Relaxed structures: Zr10AlSnSb4

The amount of Cd in Zr10AlSnSb4 was varied, by putting it in place of one Sb atom in cells of 32 and 16 atoms. In each cell the atoms and the lattice relaxed.

Zr10AlSnSb4 (I422), relaxed in PBEsol (our DFT code):
{"group": "I422", "cell": {"a": 11.09, "c": 5.52}, "sites": [["Al", "2a", 0, 0, 0], ["Sb", "8j", 0.1636, 0.3364, 0.75], ["Sn", "2b", 0, 0, 0.5], ["Zr", "4c", 0, 0.5, 0], ["Zr", "16k", 0.077, 0.2183, 0.2432]]}

Zr10AlSnSb4 (I422), relaxed in r2SCAN+SOC (our DFT code):
{"group": "I422", "cell": {"a": 11.186, "c": 5.603}, "sites": [["Al", "2a", 0, 0, 0], ["Sb", "8j", 0.163, 0.337, 0.75], ["Sn", "2b", 0, 0, 0.5], ["Zr", "4c", 0, 0.5, 0], ["Zr", "16k", 0.0772, 0.2178, 0.2427]]}

Zr10AlSnSb4 (I422), relaxed in HSE06 (our DFT code):
{"group": "I422", "cell": {"a": 11.132, "c": 5.591}, "sites": [["Al", "2a", 0, 0, 0], ["Sb", "8j", 0.1627, 0.3373, 0.75], ["Sn", "2b", 0, 0, 0.5], ["Zr", "4c", 0, 0.5, 0], ["Zr", "16k", 0.0773, 0.2181, 0.2431]]}

Zr10AlSnSb4 (I422), relaxed in LDA (CP2K):
{"group": "I422", "cell": {"a": 11.015, "c": 5.475}, "sites": [["Al", "2a", 0, 0, 0], ["Sb", "8j", 0.1635, 0.3365, 0.75], ["Sn", "2b", 0, 0, 0.5], ["Zr", "4c", 0, 0.5, 0], ["Zr", "16k", 0.077, 0.218, 0.2431]]}

Cd substituting for Sb in Zr10AlSnSb4 (I422), 12.5% Cd, relaxed in r2SCAN (our DFT code):
32
Lattice="-5.5953 -5.5962 2.7974 -5.5986 5.5988 -2.7988 -0.0013 -0.0008 -11.1941" pbc="T T T"
Zr -6.462 3.152 -12.634
Zr -5.591 0.005 -11.168
Sb -3.771 -1.827 -9.794
Zr -8.759 -0.874 -9.84
Zr -2.455 0.863 -9.849
Sb -7.423 1.818 -9.784
Zr -4.736 3.162 -9.764
Sn -0.02 0.004 -8.398
Al -5.603 5.593 -8.394
Zr -5.591 -0.003 -8.349
Zr -4.731 -3.171 -7.042
Sb -7.431 -1.837 -6.966
Zr -2.456 -0.885 -6.961
Zr -8.769 0.864 -6.971
Cd -3.757 1.844 -7.002
Zr -6.481 3.147 -7.025
Zr -5.59 0.016 -5.643
Zr -6.466 -3.15 -4.151
Sb -3.776 -1.823 -4.203
Zr -8.745 -0.86 -4.238
Zr -2.431 0.876 -4.229
Sb -7.42 1.834 -4.205
Zr -4.721 3.153 -4.148
Sn -11.181 -0.005 -2.798
Zr -5.585 0.016 -2.829
Zr -4.726 -3.153 -1.435
Sb -7.41 -1.809 -1.428
Zr -2.443 -0.86 -1.364
Sb -3.78 1.819 -1.4
Zr -8.751 0.875 -1.348
Al -0.002 -0.001 -0.002
Zr -6.467 -3.157 1.437

Cd substituting for Sb in Zr10AlSnSb4 (I422), 12.5% Cd, relaxed in PBEsol (our DFT code):
32
Lattice="-5.547 -5.5482 2.7538 -5.5529 5.5526 -2.7567 -0.0029 -0.0006 -11.0222" pbc="T T T"
Zr -6.406 3.123 -12.435
Zr -5.545 0.004 -10.997
Zr -8.684 -0.863 -9.688
Zr -2.44 0.853 -9.694
Sb -3.734 -1.819 -9.647
Sb -7.366 1.808 -9.638
Zr -4.7 3.132 -9.617
Sn -0.02 0.006 -8.267
Al -5.559 5.547 -8.267
Zr -5.543 -0.002 -8.225
Zr -4.692 -3.136 -6.931
Sb -7.374 -1.825 -6.868
Zr -2.44 -0.876 -6.856
Zr -8.69 0.858 -6.868
Cd -3.724 1.832 -6.893
Zr -6.428 3.118 -6.918
Zr -5.549 0.014 -5.555
Zr -8.665 -0.849 -4.174
Zr -2.416 0.867 -4.16
Zr -6.41 -3.117 -4.09
Sb -3.74 -1.81 -4.136
Sb -7.365 1.828 -4.138
Zr -4.684 3.122 -4.088
Sn -11.087 -0.004 -2.758
Zr -5.539 0.018 -2.785
Zr -4.689 -3.122 -1.412
Sb -7.353 -1.799 -1.403
Sb -3.743 1.81 -1.377
Zr -2.427 -0.849 -1.347
Zr -8.673 0.866 -1.334
Al -0.002 0 -0.001
Zr -6.409 -3.125 1.408

Cd substituting for Sb in Zr10AlSnSb4 (I422), 12.5% Cd, relaxed in r2SCAN+SOC (our DFT code):
32
Lattice="-5.595 -5.5958 2.7975 -5.5983 5.5985 -2.7987 -0.0011 -0.0003 -11.1931" pbc="T T T"
Zr -6.461 3.153 -12.634
Zr -5.591 0.004 -11.169
Sb -3.77 -1.826 -9.792
Zr -8.758 -0.873 -9.84
Zr -2.454 0.863 -9.846
Sb -7.422 1.819 -9.784
Zr -4.736 3.162 -9.761
Zr -5.591 -0.002 -8.35
Sn -0.019 0.003 -8.397
Zr -4.731 -3.17 -7.041
Sb -7.43 -1.836 -6.966
Zr -2.455 -0.884 -6.961
Zr -8.767 0.864 -6.971
Cd -3.757 1.844 -7.001
Zr -6.48 3.148 -7.025
Zr -5.59 0.016 -5.641
Al -0.005 -0.005 -5.595
Zr -6.466 -3.15 -4.151
Sb -3.776 -1.822 -4.201
Zr -8.745 -0.86 -4.238
Zr -2.431 0.876 -4.228
Sb -7.42 1.834 -4.205
Zr -4.721 3.153 -4.148
Sn -11.181 -0.005 -2.797
Zr -5.585 0.017 -2.827
Zr -4.726 -3.152 -1.434
Sb -7.411 -1.81 -1.429
Zr -2.443 -0.86 -1.363
Sb -3.779 1.819 -1.399
Zr -8.75 0.875 -1.348
Al -0.002 -0.001 -0.001
Zr -6.466 -3.156 1.436

Cd substituting for Sb in Zr10AlSnSb4 (I422), 12.5% Cd, relaxed in HSE06 (our DFT code):
32
Lattice="-5.5689 -5.5711 2.7965 -5.5697 5.5716 -2.7972 -0.0007 0.0018 -11.184" pbc="T T T"
Zr -6.431 3.133 -12.624
Zr -5.562 0.007 -11.157
Sb -3.755 -1.812 -9.781
Zr -8.709 -0.874 -9.831
Zr -2.445 0.862 -9.841
Sb -7.384 1.805 -9.775
Zr -4.712 3.144 -9.758
Sn -0.02 0.005 -8.391
Zr -5.571 -0.007 -8.338
Zr -4.707 -3.153 -7.031
Sb -7.395 -1.828 -6.958
Zr -2.445 -0.888 -6.958
Zr -8.723 0.862 -6.967
Cd -3.738 1.835 -6.997
Zr -6.455 3.132 -7.019
Zr -5.564 0.013 -5.641
Al -0.006 -0.004 -5.59
Sb -3.759 -1.811 -4.199
Zr -8.696 -0.853 -4.235
Zr -2.423 0.875 -4.218
Sb -7.377 1.825 -4.204
Zr -6.431 -3.13 -4.147
Zr -4.693 3.135 -4.14
Sn -11.124 -0.007 -2.793
Zr -5.556 0.017 -2.828
Zr -4.698 -3.134 -1.43
Sb -7.368 -1.797 -1.428
Zr -2.436 -0.858 -1.363
Sb -3.764 1.806 -1.399
Zr -8.702 0.875 -1.348
Al -0.002 -0.001 -0.002
Zr -6.439 -3.139 1.436

Cd substituting for Sb in Zr10AlSnSb4 (I422), 12.5% Cd, relaxed in LDA (CP2K):
32
Lattice="-5.5083 -5.5091 2.7312 -5.5158 5.5156 -2.7332 -0.0019 -0.0003 -10.9293" pbc="T T T"
Zr -6.361 3.107 -12.332
Zr -5.506 0.004 -10.906
Sb -3.707 -1.804 -9.564
Zr -8.627 -0.854 -9.607
Zr -2.418 0.848 -9.608
Sb -7.315 1.797 -9.557
Zr -4.668 3.114 -9.531
Zr -5.504 0 -8.159
Sn -0.017 0.005 -8.197
Zr -4.66 -3.116 -6.873
Zr -6.383 3.102 -6.861
Sb -7.321 -1.809 -6.807
Zr -2.419 -0.867 -6.797
Zr -8.632 0.853 -6.807
Cd -3.7 1.82 -6.835
Zr -5.509 0.017 -5.505
Al -0.005 -0.005 -5.463
Zr -6.366 -3.1 -4.055
Sb -3.716 -1.797 -4.101
Zr -8.612 -0.843 -4.138
Zr -2.397 0.86 -4.13
Sb -7.315 1.814 -4.103
Zr -4.655 3.105 -4.056
Zr -5.503 0.019 -2.758
Sn -11.013 -0.001 -2.734
Zr -4.658 -3.101 -1.4
Sb -7.304 -1.786 -1.393
Sb -3.716 1.799 -1.364
Zr -2.406 -0.843 -1.333
Zr -8.616 0.86 -1.321
Al -0.001 0 -0.001
Zr -6.363 -3.105 1.399

Cd substituting for Sb in Zr10AlSnSb4 (I422), 25% Cd, relaxed in r2SCAN (our DFT code):
16
Lattice="-0.0019 0.0019 -5.5925 5.6024 -5.6024 -2.7923 -5.5999 -5.598 -2.7962" pbc="T T T"
Zr 0.867 -8.765 -9.82
Sb 1.828 -7.429 -6.988
Zr -3.156 -6.467 -7.033
Zr 3.153 -4.73 -7.025
Sb -1.831 -3.771 -6.989
Zr -0.869 -8.754 -6.945
Zr 0.016 -5.581 -5.575
Al -0.007 -0.003 -5.592
Sb -1.826 -7.427 -4.192
Zr 3.143 -6.48 -4.154
Zr -3.167 -4.732 -4.157
Cd 1.846 -3.755 -4.192
Zr -0.879 -2.458 -4.231
Zr 0.019 -5.584 -2.81
Sn -0.007 -0.005 -2.796
Zr 0.871 -2.447 -1.359

Cd substituting for Sb in Zr10AlSnSb4 (I422), 25% Cd, relaxed in PBEsol (our DFT code):
16
Lattice="-0.0019 0.002 -5.5076 5.5546 -5.5545 -2.7499 -5.5514 -5.5495 -2.7537" pbc="T T T"
Zr 0.859 -8.686 -9.669
Sb 1.817 -7.37 -6.881
Zr -3.122 -6.409 -6.923
Zr 3.121 -4.691 -6.916
Sb -1.819 -3.733 -6.884
Zr -0.859 -8.673 -6.842
Zr 0.016 -5.534 -5.492
Al -0.007 -0.003 -5.508
Zr -0.87 -2.439 -4.165
Sb -1.814 -7.366 -4.129
Zr 3.114 -6.423 -4.092
Zr -3.135 -4.692 -4.096
Cd 1.833 -3.72 -4.129
Zr 0.018 -5.537 -2.766
Sn -0.006 -0.004 -2.754
Zr 0.861 -2.431 -1.342

Cd substituting for Sb in Zr10AlSnSb4 (I422), 25% Cd, relaxed in r2SCAN+SOC (our DFT code):
16
Lattice="-0.0013 0.0013 -5.5918 5.6025 -5.6025 -2.7932 -5.5995 -5.5982 -2.7959" pbc="T T T"
Zr 0.868 -8.766 -9.82
Sb 1.828 -7.43 -6.988
Zr -3.155 -6.468 -7.032
Zr 3.154 -4.73 -7.026
Sb -1.83 -3.772 -6.989
Zr -0.868 -8.755 -6.945
Zr 0.017 -5.582 -5.575
Al -0.006 -0.004 -5.592
Sb -1.826 -7.427 -4.193
Zr 3.144 -6.48 -4.154
Zr -3.166 -4.732 -4.157
Cd 1.846 -3.755 -4.193
Zr -0.879 -2.457 -4.231
Zr 0.019 -5.584 -2.81
Sn -0.006 -0.005 -2.796
Zr 0.871 -2.447 -1.359

Cd substituting for Sb in Zr10AlSnSb4 (I422), 25% Cd, relaxed in HSE06 (our DFT code):
16
Lattice="-0.0021 0.0021 -5.5864 5.5756 -5.5756 -2.7889 -5.5802 -5.5781 -2.7932" pbc="T T T"
Zr 0.859 -8.723 -9.806
Sb 1.815 -7.395 -6.979
Zr -3.14 -6.437 -7.026
Zr 3.135 -4.709 -7.018
Sb -1.823 -3.757 -6.983
Zr -0.866 -8.712 -6.936
Zr 0.006 -5.562 -5.566
Al -0.006 -0.002 -5.586
Sb -1.825 -7.399 -4.188
Zr -3.152 -4.713 -4.156
Cd 1.835 -3.739 -4.188
Zr -0.883 -2.447 -4.227
Zr 3.127 -6.456 -4.148
Zr 0.011 -5.567 -2.809
Sn -0.006 -0.004 -2.793
Zr 0.864 -2.439 -1.358

Cd substituting for Sb in Zr10AlSnSb4 (I422), 25% Cd, relaxed in LDA (CP2K):
16
Lattice="-0.002 0.002 -5.4585 5.5186 -5.5186 -2.7252 -5.5118 -5.5098 -2.7293" pbc="T T T"
Zr 0.855 -8.63 -9.584
Zr -3.104 -6.364 -6.862
Zr 3.105 -4.662 -6.855
Zr -0.85 -8.619 -6.78
Sb 1.805 -7.32 -6.82
Sb -1.805 -3.709 -6.822
Al -0.007 -0.003 -5.459
Zr 0.018 -5.496 -5.442
Sb -1.799 -7.315 -4.092
Zr 3.099 -6.379 -4.055
Zr -3.115 -4.66 -4.058
Cd 1.823 -3.694 -4.092
Zr -0.862 -2.418 -4.129
Zr 0.021 -5.498 -2.741
Sn -0.006 -0.004 -2.729
Zr 0.855 -2.412 -1.329
